Relaxed structures from a DFT study of Ga on Cd's site at the I2 stacking fault on (0001) in CdS (P63mc)

They can include metastable forms and reference structures, such as a clean host or a free molecule. Learned potentials proposed many of the starting structures, and made any amorphous part.

A guest at one site (Cd95GaS96, charge +1), relaxed in r2SCAN:
192
Lattice="12.4917 -7.2121 0 0 14.4242 0 -2.082 -1.202 27.0713" pbc="T T T"
Cd 10.409 -3.606 -0.001
Cd 4.162 0 0
Cd 2.081 3.604 0
Cd 6.246 3.606 0.002
Cd 10.412 3.604 0.004
Cd 8.327 7.214 0.003
Cd 2.082 10.817 -0.001
S 0.002 0.001 2.544
S 8.328 0.001 2.549
S 4.165 7.211 2.549
S 6.248 -3.609 2.551
S 10.408 -3.606 2.552
S 4.164 0 2.552
S 2.082 3.606 2.552
S 6.247 3.606 2.554
S 10.413 3.606 2.556
S -0.001 7.215 2.551
S 8.33 7.215 2.556
S 2.081 10.816 2.552
Cd 10.416 -6.01 3.381
Cd 4.165 -2.406 3.375
Cd 8.327 -2.401 3.381
Cd 2.081 1.201 3.378
Cd 6.247 1.201 3.379
Cd 10.407 1.201 3.384
Cd -0.001 4.81 3.375
Cd 4.164 4.809 3.379
Cd 8.33 4.809 3.378
Cd 2.084 8.411 3.381
Cd 6.244 8.412 3.384
Cd 0.003 12.025 3.381
S 10.423 -6.012 5.94
S 4.165 -2.405 5.934
S 8.324 -2.393 5.94
S 2.084 1.203 5.938
S 6.245 1.203 5.938
S 10.399 1.2 5.942
S -0.001 4.809 5.934
S 4.165 4.807 5.938
S 8.33 4.809 5.936
S 2.09 8.405 5.94
S 6.239 8.406 5.942
S 0.005 12.032 5.94
Cd 6.248 -3.611 6.75
Cd 10.405 -3.604 6.749
Cd 4.164 -0.002 6.749
Cd 2.081 3.607 6.749
Cd 6.248 3.607 6.75
Cd 10.416 3.609 6.749
Cd -0.003 7.216 6.75
Cd 8.333 7.217 6.749
Cd 2.082 10.813 6.749
Cd 0.011 0.006 6.787
Cd 8.319 0.006 6.786
Cd 4.164 7.201 6.786
S 6.246 -3.624 9.31
S 10.394 -3.596 9.309
S 4.164 -0.014 9.318
S 2.07 3.614 9.318
S 6.259 3.614 9.319
S 10.427 3.616 9.309
S -0.016 7.222 9.309
S 8.345 7.222 9.309
S 2.083 10.8 9.309
S 0.036 0.021 9.357
S 8.292 0.021 9.357
S 4.164 7.171 9.357
Cd 10.42 -5.996 10.138
Cd 4.164 -2.43 10.119
Cd 8.312 -2.402 10.137
Cd 2.123 1.226 10.143
Cd 6.206 1.226 10.143
Cd 10.4 1.216 10.137
Cd -0.023 4.822 10.119
Cd 4.164 4.762 10.143
Cd 8.352 4.822 10.119
Cd 2.075 8.399 10.137
Cd 6.253 8.399 10.137
Cd 0.017 12.022 10.137
S 10.449 -5.992 12.696
S 4.164 -2.415 12.676
S 8.294 -2.379 12.695
S 10.371 1.22 12.695
S -0.009 4.814 12.677
S 8.338 4.814 12.676
S 2.087 8.372 12.695
S 6.242 8.372 12.695
S 0.035 12.046 12.695
S 2.268 1.309 12.769
S 6.06 1.309 12.769
S 4.164 4.594 12.769
Cd 8.328 -4.808 13.516
Cd 2.12 -1.197 13.545
Cd 6.208 -1.197 13.545
Cd 10.394 -1.193 13.525
Cd 0.024 2.435 13.545
Ga 4.164 2.404 13.537
Cd 8.305 2.435 13.544
Cd 2.068 5.975 13.544
Cd 6.261 5.975 13.545
Cd 10.426 6.02 13.526
Cd 0 9.616 13.516
Cd 4.164 9.598 13.526
S 4.163 2.404 15.854
S 8.327 -4.808 16.063
S 2.071 -1.193 16.075
S 6.255 -1.193 16.075
S 10.42 -1.209 16.068
S 0.002 2.39 16.075
S 8.324 2.39 16.075
S 2.094 6.014 16.075
S 6.232 6.014 16.075
S 10.398 6.003 16.068
S -0.001 9.616 16.063
S 4.163 9.628 16.068
Cd 6.25 -3.609 16.922
Cd 10.405 -3.609 16.921
Cd -0.023 -0.013 16.934
Cd 4.164 -0.011 16.881
Cd 8.349 -0.013 16.934
Cd 2.072 3.612 16.881
Cd 6.256 3.612 16.88
Cd 10.413 3.603 16.922
Cd 0 7.217 16.922
Cd 4.163 7.237 16.934
Cd 8.327 7.217 16.922
Cd 2.077 10.816 16.921
S 4.163 0.021 19.415
S 2.1 3.594 19.416
S 6.226 3.594 19.415
S 6.245 -3.603 19.46
S 10.412 -3.608 19.459
S -0.003 -0.002 19.466
S 8.329 -0.002 19.466
S 10.406 3.604 19.46
S 0.002 7.21 19.46
S 4.163 7.214 19.466
S 8.324 7.21 19.46
S 2.081 10.821 19.459
Cd 8.327 -4.809 20.307
Cd 2.091 -1.196 20.292
Cd 6.235 -1.196 20.292
Cd 10.413 -1.205 20.31
Cd 0.01 2.409 20.292
Cd 4.163 2.403 20.323
Cd 8.316 2.408 20.292
Cd 2.082 5.998 20.292
Cd 6.244 5.998 20.292
Cd 10.405 6.007 20.311
Cd -0.001 9.616 20.307
Cd 4.163 9.62 20.31
S 8.328 -4.808 22.849
S 2.087 -1.2 22.836
S 6.24 -1.2 22.836
S 0.004 2.407 22.836
S 8.322 2.407 22.836
S 2.082 6.004 22.836
S 6.245 6.003 22.836
S 0 9.616 22.848
S 10.409 -1.203 22.851
S 4.164 2.404 22.852
S 10.409 6.009 22.851
S 4.163 9.615 22.851
Cd 6.246 -3.603 23.686
Cd 10.412 -3.609 23.687
Cd 0.004 0.002 23.679
Cd 4.163 -0.003 23.694
Cd 8.324 0.002 23.681
Cd 2.079 3.606 23.694
Cd 6.248 3.607 23.697
Cd 10.406 3.602 23.686
Cd 0.003 7.21 23.686
Cd 4.164 7.207 23.681
Cd 8.323 7.21 23.686
Cd 2.081 10.821 23.687
S 6.246 -3.605 26.233
S 10.41 -3.607 26.235
S 0.002 0.001 26.228
S 4.164 0 26.238
S 8.328 0.001 26.229
S 2.082 3.605 26.238
S 6.247 3.606 26.241
S 10.409 3.604 26.233
S 0.001 7.211 26.233
S 4.165 7.211 26.229
S 8.326 7.212 26.233
S 2.082 10.819 26.235
Cd 4.165 -4.81 27.068
Cd -2.081 -1.202 27.061
Cd 6.248 -1.202 27.068
Cd -2.083 6.011 27.068
Cd 2.083 6.011 27.068

A guest at one site (Cd95GaS96, charge +1), relaxed in r2SCAN:
192
Lattice="12.4917 -7.2121 0 0 14.4242 0 -2.082 -1.202 27.0713" pbc="T T T"
Cd 6.245 -3.606 -0.002
Cd 10.412 -3.608 0.004
Cd 8.328 0.001 -0.002
Cd 6.244 3.605 0.006
Cd 10.413 3.605 -0.002
Cd 0 7.211 -0.002
Cd 4.165 7.212 -0.002
Cd 8.329 7.214 -0.002
Cd 2.082 10.82 0.004
S -0.005 -0.004 2.544
S 4.172 -0.004 2.546
S 2.083 3.614 2.546
S 6.241 -3.605 2.557
S 10.415 -3.609 2.564
S 8.326 0.005 2.557
S 6.243 3.604 2.566
S 10.417 3.607 2.557
S -0.001 7.207 2.557
S 4.167 7.207 2.557
S 8.333 7.217 2.557
S 2.083 10.823 2.564
Cd 2.083 1.202 3.322
Cd 10.415 -6.013 3.389
Cd 4.165 -2.399 3.389
Cd 8.327 -2.403 3.367
Cd 6.243 1.199 3.389
Cd 10.411 1.202 3.378
Cd 0.005 4.806 3.389
Cd 4.161 4.806 3.389
Cd 8.332 4.81 3.367
Cd 2.083 8.412 3.367
Cd 6.247 8.414 3.378
Cd 0.001 12.025 3.389
S 8.33 -2.405 5.927
S 2.083 1.202 5.89
S 10.411 1.202 5.94
S 8.328 4.808 5.927
S 2.083 8.415 5.927
S 6.247 8.414 5.94
S 10.428 -6.021 5.957
S 4.166 -2.384 5.957
S 6.23 1.191 5.957
S 0.019 4.799 5.957
S 4.147 4.799 5.957
S 0 12.041 5.957
Cd 10.409 -3.605 6.742
Cd 6.249 3.607 6.741
Cd 2.083 10.815 6.742
Cd 6.251 -3.605 6.757
Cd 0.032 0.018 6.759
Cd 4.133 0.018 6.757
Cd 8.33 -0.005 6.757
Cd 2.083 3.57 6.758
Cd 10.407 3.608 6.757
Cd 0.004 7.215 6.756
Cd 4.162 7.215 6.757
Cd 8.328 7.208 6.757
S 6.217 -3.579 9.313
S 10.403 -3.601 9.299
S 8.29 0.012 9.313
S 6.255 3.611 9.299
S 10.441 3.633 9.313
S 0.01 7.173 9.313
S 4.157 7.172 9.314
S 8.368 7.225 9.313
S 2.083 10.809 9.299
S 0.188 0.108 9.381
S 3.978 0.108 9.38
S 2.083 3.39 9.38
Cd 8.317 -2.397 10.147
Ga 2.083 1.202 10.147
Cd 10.411 1.202 10.125
Cd 8.341 4.815 10.147
Cd 2.083 8.4 10.147
Cd 6.247 8.414 10.126
Cd 10.434 -5.983 10.155
Cd 4.13 -2.398 10.155
Cd 6.224 1.229 10.155
Cd -0.011 4.775 10.155
Cd 4.177 4.774 10.155
Cd 0.036 12.026 10.155
S 2.082 1.202 12.463
S 10.414 -6.026 12.687
S 4.177 -2.393 12.687
S 8.342 -2.412 12.689
S 6.243 1.186 12.687
S 10.41 1.202 12.673
S 0.016 4.813 12.687
S 4.149 4.813 12.687
S 8.315 4.8 12.689
S 2.082 8.43 12.689
S 6.246 8.414 12.674
S -0.012 12.031 12.687
Cd 8.325 -4.815 13.534
Cd 2.083 -1.215 13.489
Cd 6.269 -1.215 13.549
Cd 10.415 -1.196 13.534
Cd -0.01 2.41 13.489
Cd 4.175 2.41 13.489
Cd 8.331 2.397 13.534
Cd 2.082 6.036 13.548
Cd 6.242 6.016 13.534
Cd 10.387 5.997 13.549
Cd -0.007 9.617 13.534
Cd 4.172 9.617 13.534
S 2.082 -1.176 16.024
S 0.023 2.391 16.024
S 4.14 2.39 16.024
S 8.335 -4.816 16.073
S 6.252 -1.206 16.082
S 10.42 -1.205 16.073
S 8.32 2.396 16.073
S 2.082 6.017 16.082
S 6.235 6.007 16.073
S 10.403 6.006 16.083
S -0.003 9.627 16.073
S 4.166 9.626 16.073
Cd 6.256 -3.612 16.927
Cd 10.429 -3.617 16.901
Cd -0.004 -0.002 16.914
Cd 4.167 -0.003 16.914
Cd 8.337 -0.007 16.929
Cd 2.082 3.61 16.914
Cd 6.226 3.595 16.9
Cd 10.399 3.6 16.928
Cd 0 7.223 16.927
Cd 4.163 7.223 16.929
Cd 8.318 7.205 16.929
Cd 2.082 10.84 16.901
S 10.417 -3.61 19.447
S 6.238 3.602 19.446
S 2.082 10.827 19.447
S 6.248 -3.607 19.468
S 0.001 0.001 19.454
S 4.162 0 19.454
S 8.33 -0.002 19.469
S 2.081 3.604 19.454
S 10.406 3.605 19.469
S 0 7.214 19.468
S 4.163 7.215 19.469
S 8.324 7.21 19.469
Cd 8.334 -4.807 20.301
Cd 2.081 -1.2 20.305
Cd 6.244 -1.202 20.304
Cd 10.412 -1.208 20.303
Cd 0.002 2.403 20.305
Cd 4.162 2.403 20.304
Cd 8.319 2.405 20.303
Cd 2.081 6.008 20.304
Cd 6.242 6.003 20.303
Cd 10.411 6.011 20.303
Cd 0.004 9.621 20.301
Cd 4.16 9.622 20.303
S 8.328 -4.807 22.849
S 4.165 2.404 22.85
S 0.002 9.616 22.849
S 2.082 -1.202 22.851
S 6.245 -1.203 22.852
S 10.411 -1.203 22.851
S 0.001 2.404 22.851
S 8.324 2.404 22.851
S 2.081 6.01 22.852
S 6.244 6.006 22.851
S 10.411 6.011 22.851
S 4.164 9.617 22.851
Cd 6.247 -3.607 23.689
Cd 10.409 -3.606 23.687
Cd 0 0 23.688
Cd 4.165 0.001 23.686
Cd 8.328 0 23.686
Cd 2.083 3.606 23.686
Cd 6.244 3.605 23.695
Cd 10.41 3.604 23.681
Cd 0 7.213 23.689
Cd 4.164 7.212 23.686
Cd 8.326 7.213 23.681
Cd 2.082 10.818 23.687
S 6.248 -3.607 26.244
S 10.407 -3.606 26.239
S 0.001 0 26.241
S 4.167 0.003 26.238
S 8.329 0 26.24
S 2.086 3.607 26.238
S 6.245 3.605 26.248
S 10.411 3.603 26.235
S 0.001 7.213 26.244
S 4.164 7.212 26.24
S 8.326 7.214 26.235
S 2.081 10.815 26.239
Cd 2.087 -1.204 27.059
Cd 0.001 2.409 27.059
Cd 10.405 6.007 27.056

A guest at one site (Cd95GaS96, charge +1), relaxed in r2SCAN:
192
Lattice="12.4917 -7.2121 0 0 14.4242 0 -2.082 -1.202 27.0713" pbc="T T T"
Cd 12.49 -7.213 0.01
Cd 4.166 0 0.008
Cd 8.325 0.003 0
Cd 2.083 3.609 0.008
Cd 10.414 3.608 -0.002
Cd 4.165 7.209 0.001
Cd 8.331 7.216 -0.002
S 6.244 -3.604 2.543
S 10.411 -3.607 2.541
S 8.327 0.002 2.548
S 6.246 3.607 2.539
S 10.413 3.607 2.545
S 0 7.21 2.544
S 4.165 7.211 2.548
S 8.33 7.215 2.545
S 2.081 10.82 2.541
S 0.001 0.001 2.553
S 4.164 0.002 2.551
S 2.083 3.606 2.551
Cd 10.409 -6.007 3.386
Cd 4.162 -2.405 3.381
Cd 8.328 -2.405 3.377
Cd 2.082 1.203 3.389
Cd 6.246 1.206 3.384
Cd 10.412 1.203 3.38
Cd -0.002 4.808 3.381
Cd 4.167 4.807 3.384
Cd 8.329 4.809 3.375
Cd 2.081 8.416 3.377
Cd 6.247 8.417 3.38
Cd 0.002 12.019 3.386
S 10.41 -6.009 5.939
S 4.161 -2.403 5.933
S 8.327 -2.408 5.931
S 2.083 1.203 5.941
S 6.244 1.207 5.936
S 10.415 1.203 5.933
S 0 4.805 5.933
S 4.167 4.804 5.936
S 8.33 4.81 5.928
S 2.078 8.415 5.931
S 6.249 8.418 5.933
S 0.001 12.02 5.939
Cd 8.329 0 6.747
Cd 4.164 7.214 6.747
Cd 6.241 -3.602 6.766
Cd 10.41 -3.604 6.766
Cd 0 0 6.764
Cd 4.166 -0.001 6.766
Cd 2.082 3.608 6.766
Cd 6.253 3.611 6.768
Cd 10.408 3.607 6.763
Cd 0.001 7.207 6.766
Cd 8.327 7.21 6.764
Cd 2.084 10.818 6.766
S 6.23 -3.597 9.325
S 10.409 -3.604 9.325
S 0 0 9.324
S 4.167 0 9.325
S 8.329 -0.001 9.303
S 2.084 3.608 9.325
S 6.263 3.616 9.327
S 10.409 3.604 9.323
S 0.001 7.193 9.325
S 4.164 7.212 9.303
S 8.326 7.212 9.323
S 2.083 10.815 9.325
Cd 10.408 -6.009 10.133
Cd 8.32 -2.4 10.129
Cd 2.085 1.203 10.133
Cd 6.255 1.206 10.129
Cd 10.411 1.193 10.128
Cd 4.172 4.813 10.129
Cd 2.083 8.405 10.129
Cd 6.239 8.418 10.128
Cd 0 12.017 10.133
Cd 4.152 -2.397 10.168
Cd 0 4.794 10.168
Cd 8.342 4.815 10.168
S 10.398 -6.004 12.704
S 4.128 -2.384 12.74
S 8.311 -2.394 12.69
S 2.094 1.208 12.704
S 6.265 1.21 12.69
S 10.409 1.181 12.689
S 0 4.766 12.74
S 4.182 4.818 12.69
S 8.364 4.828 12.74
S 2.084 8.393 12.69
S 6.228 8.422 12.689
S 0 12.005 12.704
Cd 8.303 -4.795 13.501
Cd 2.043 -1.18 13.533
Cd 6.236 -1.189 13.525
Cd 10.403 -1.219 13.525
Cd 0.001 2.357 13.532
Cd 4.189 2.417 13.5
Cd 8.346 2.405 13.525
Cd 2.09 5.993 13.525
Cd 6.257 6.023 13.525
Cd 10.45 6.032 13.533
Cd 0 9.586 13.5
Cd 4.147 9.617 13.525
S 8.314 -4.801 16.057
S 6.206 -1.184 16.083
S 10.414 -1.248 16.082
S 4.18 2.412 16.056
S 8.366 2.428 16.082
S 2.079 5.964 16.083
S 6.288 6.028 16.082
S 0.001 9.598 16.056
S 4.128 9.641 16.082
S 1.897 -1.096 16.159
S 0.001 2.188 16.158
S 10.596 6.116 16.159
Cd 6.229 -3.597 16.914
Cd 10.39 -3.646 16.933
Ga 0.001 -0.001 16.927
Cd 4.143 0.037 16.933
Cd 8.329 -0.002 16.903
Cd 2.104 3.566 16.933
Cd 6.265 3.615 16.914
Cd 10.454 3.606 16.932
Cd 0.001 7.19 16.914
Cd 4.165 7.211 16.903
Cd 8.352 7.248 16.932
Cd 2.039 10.818 16.933
S 0 -0.001 19.245
S 8.328 -0.001 19.449
S 4.165 7.211 19.45
S 6.243 -3.605 19.456
S 10.404 -3.613 19.463
S 4.162 0.008 19.463
S 2.089 3.599 19.463
S 6.25 3.607 19.456
S 10.419 3.602 19.462
S 0.001 7.207 19.455
S 8.33 7.22 19.462
S 2.074 10.815 19.463
Cd 8.315 -4.801 20.319
Cd 2.091 -1.207 20.266
Cd 6.252 -1.204 20.304
Cd 10.408 -1.197 20.304
Cd 0.001 2.413 20.267
Cd 4.179 2.411 20.32
Cd 8.325 2.398 20.304
Cd 2.085 6.015 20.303
Cd 6.24 6.008 20.304
Cd 10.4 6.003 20.267
Cd 0.001 9.599 20.319
Cd 4.168 9.611 20.304
S 2.063 -1.191 22.799
S 6.243 -1.201 22.842
S 10.41 -1.204 22.843
S 0 2.382 22.8
S 8.33 2.406 22.842
S 2.082 6.008 22.842
S 6.249 6.011 22.842
S 10.429 6.021 22.8
S 4.162 9.618 22.843
S 8.327 -4.807 22.851
S 4.165 2.405 22.852
S 0 9.615 22.851
Cd 6.243 -3.604 23.694
Cd 10.42 -3.612 23.676
Cd 0 0 23.707
Cd 4.154 -0.006 23.676
Cd 8.328 0 23.69
Cd 2.072 3.601 23.676
Cd 6.25 3.608 23.694
Cd 10.41 3.617 23.676
Cd 0.001 7.208 23.694
Cd 4.164 7.212 23.69
Cd 8.338 7.207 23.676
Cd 2.082 10.83 23.676
S 6.247 -3.605 26.234
S 10.416 -3.609 26.219
S 0 0.001 26.237
S 4.159 -0.003 26.22
S 8.328 0.001 26.231
S 2.077 3.605 26.22
S 6.246 3.607 26.234
S 10.41 3.614 26.219
S 0.001 7.213 26.234
S 4.164 7.212 26.231
S 8.334 7.209 26.22
S 2.082 10.826 26.219
Cd 4.161 -4.806 27.067
Cd 8.332 -4.81 27.063
Cd 4.16 2.402 27.062
Cd -2.082 6.007 27.068
Cd 0 9.622 27.063

A guest at one site (Cd95GaS96, charge +1), relaxed in r2SCAN:
192
Lattice="12.4917 -7.2121 0 0 14.4242 0 -2.082 -1.202 27.0713" pbc="T T T"
Cd 10.399 -3.599 0.013
Cd 8.335 0 -0.002
Cd 12.49 0.005 -0.002
Cd 6.259 3.613 0.013
Cd 10.408 3.601 -0.001
Cd 4.168 7.218 -0.002
Cd 8.323 7.212 -0.001
Cd 2.083 10.804 0.013
Cd 6.25 10.813 -0.001
S 6.244 -3.605 2.537
S 10.41 -3.606 2.545
S 0.019 0.01 2.494
S 4.145 0.01 2.494
S 8.325 0.001 2.537
S 2.082 3.583 2.494
S 6.247 3.606 2.545
S 10.413 3.607 2.538
S 0.001 7.208 2.537
S 4.164 7.208 2.536
S 8.331 7.213 2.538
S 2.082 10.817 2.546
Cd 10.42 -6.016 3.371
Cd 4.164 -2.393 3.371
Cd 8.325 -2.403 3.387
Cd 2.083 1.201 3.402
Cd 6.236 1.196 3.371
Cd 10.41 1.201 3.385
Cd 0.01 4.802 3.371
Cd 4.154 4.802 3.371
Cd 8.331 4.809 3.387
Cd 2.083 8.41 3.387
Cd 6.246 8.413 3.385
Cd 0.001 12.031 3.371
S 10.414 -6.013 5.915
S 4.164 -2.398 5.914
S 8.328 -2.404 5.928
S 2.082 1.202 5.931
S 6.241 1.198 5.914
S 10.409 1.201 5.927
S 0.005 4.805 5.915
S 4.158 4.806 5.914
S 8.327 4.808 5.928
S 2.082 8.414 5.928
S 6.245 8.414 5.927
S -0.001 12.026 5.915
Cd 6.243 -3.605 6.763
Cd 10.413 -3.608 6.758
Cd -0.003 -0.001 6.774
Cd 4.166 -0.001 6.774
Cd 8.324 0.002 6.767
Cd 2.082 3.609 6.774
Cd 6.241 3.603 6.758
Cd 10.413 3.607 6.763
Cd -0.001 7.209 6.763
Cd 4.164 7.208 6.767
Cd 8.33 7.214 6.763
Cd 2.082 10.822 6.758
S 6.245 -3.607 9.311
S 10.409 -3.606 9.307
S -0.001 0 9.318
S 4.164 0 9.318
S 8.326 0.001 9.315
S 2.082 3.607 9.318
S 6.242 3.604 9.307
S 10.41 3.606 9.311
S -0.001 7.212 9.311
S 4.163 7.21 9.315
S 8.327 7.213 9.311
S 2.082 10.818 9.307
Cd 10.407 -6.008 10.146
Cd 4.163 -2.407 10.145
Cd 8.327 -2.405 10.145
Cd 2.082 1.202 10.15
Cd 10.409 1.202 10.147
Cd -0.003 4.81 10.145
Cd 8.325 4.807 10.139
Cd 2.081 8.414 10.145
Cd 6.245 8.414 10.147
Cd 0.001 12.017 10.146
Cd 6.246 1.204 10.152
Cd 4.165 4.807 10.152
S 10.408 -6.009 12.7
S 4.167 -2.407 12.698
S 8.326 -2.406 12.701
S 2.083 1.203 12.702
S 6.245 1.205 12.705
S 10.412 1.202 12.702
S -0.001 4.813 12.698
S 4.166 4.806 12.705
S 8.324 4.806 12.693
S 2.079 8.414 12.701
S 6.246 8.417 12.702
S 0 12.019 12.699
Cd 8.329 -4.808 13.539
Cd 2.086 -1.205 13.522
Cd 6.246 -1.2 13.532
Cd 10.407 -1.203 13.532
Cd -0.001 2.409 13.522
Cd 4.163 2.403 13.541
Cd 8.331 2.405 13.532
Cd 2.084 6.009 13.532
Cd 6.248 6.013 13.533
Cd 10.405 6.008 13.518
Cd 0 9.617 13.539
Cd 4.161 9.614 13.532
S 8.332 -4.809 16.1
S 2.088 -1.205 16.081
S 6.243 -1.196 16.092
S 10.407 -1.206 16.092
S 0 2.411 16.081
S 4.161 2.403 16.102
S 8.334 2.406 16.092
S 2.085 6.006 16.091
S 6.25 6.016 16.092
S 10.405 6.008 16.078
S 0 9.621 16.1
S 4.158 9.617 16.092
Cd 6.243 -3.604 16.906
Cd 10.415 -3.607 16.927
Cd 0 0.001 16.865
Cd 4.16 -0.003 16.928
Cd 8.328 0.001 16.917
Cd 2.077 3.605 16.928
Cd 6.249 3.609 16.906
Cd 10.41 3.613 16.927
Cd 0 7.21 16.906
Cd 4.165 7.213 16.917
Cd 8.334 7.21 16.927
Cd 2.083 10.824 16.928
S 0.001 0 19.433
S 6.246 -3.605 19.466
S 10.43 -3.615 19.495
S 4.148 -0.011 19.496
S 8.329 0.001 19.479
S 2.065 3.597 19.495
S 6.249 3.607 19.466
S 10.41 3.628 19.495
S 0.002 7.211 19.465
S 4.166 7.213 19.479
S 8.348 7.201 19.495
S 2.085 10.84 19.495
Cd 8.325 -4.806 20.274
Cd 2.053 -1.184 20.3
Cd 6.248 -1.205 20.296
Cd 10.414 -1.199 20.296
Cd 0.001 2.369 20.298
Cd 4.169 2.407 20.274
Cd 8.327 2.406 20.296
Cd 2.081 6.013 20.296
Cd 6.248 6.008 20.296
Cd 10.442 6.029 20.301
Cd 0.001 9.612 20.274
Cd 4.169 9.618 20.296
S 8.316 -4.8 22.83
S 4.179 2.412 22.83
S 0.002 9.601 22.83
S 6.207 -1.186 22.852
S 10.418 -1.245 22.852
S 1.897 -1.094 22.922
S 0.002 2.189 22.922
S 8.363 2.432 22.852
S 2.077 5.967 22.852
S 6.288 6.026 22.852
S 10.597 6.118 22.923
S 4.132 9.644 22.852
Cd 6.233 -3.597 23.685
Cd 10.393 -3.643 23.695
Ga 0.002 0 23.689
Cd 4.143 0.035 23.696
Cd 8.329 0 23.666
Cd 2.102 3.569 23.695
Cd 6.263 3.615 23.685
Cd 10.453 3.608 23.696
Cd 0.002 7.195 23.685
Cd 4.166 7.212 23.666
Cd 8.351 7.248 23.696
Cd 2.042 10.82 23.696
S 0.001 0 26.007
S 6.244 -3.604 26.225
S 10.405 -3.612 26.226
S 4.163 0.008 26.227
S 8.329 0 26.213
S 2.089 3.6 26.226
S 6.251 3.608 26.226
S 10.419 3.604 26.227
S 0.001 7.208 26.225
S 4.165 7.212 26.213
S 8.331 7.22 26.227
S 2.075 10.816 26.227
Cd 2.092 -1.206 27.031
Cd 0.001 2.416 27.032
Cd 10.402 6.005 27.032
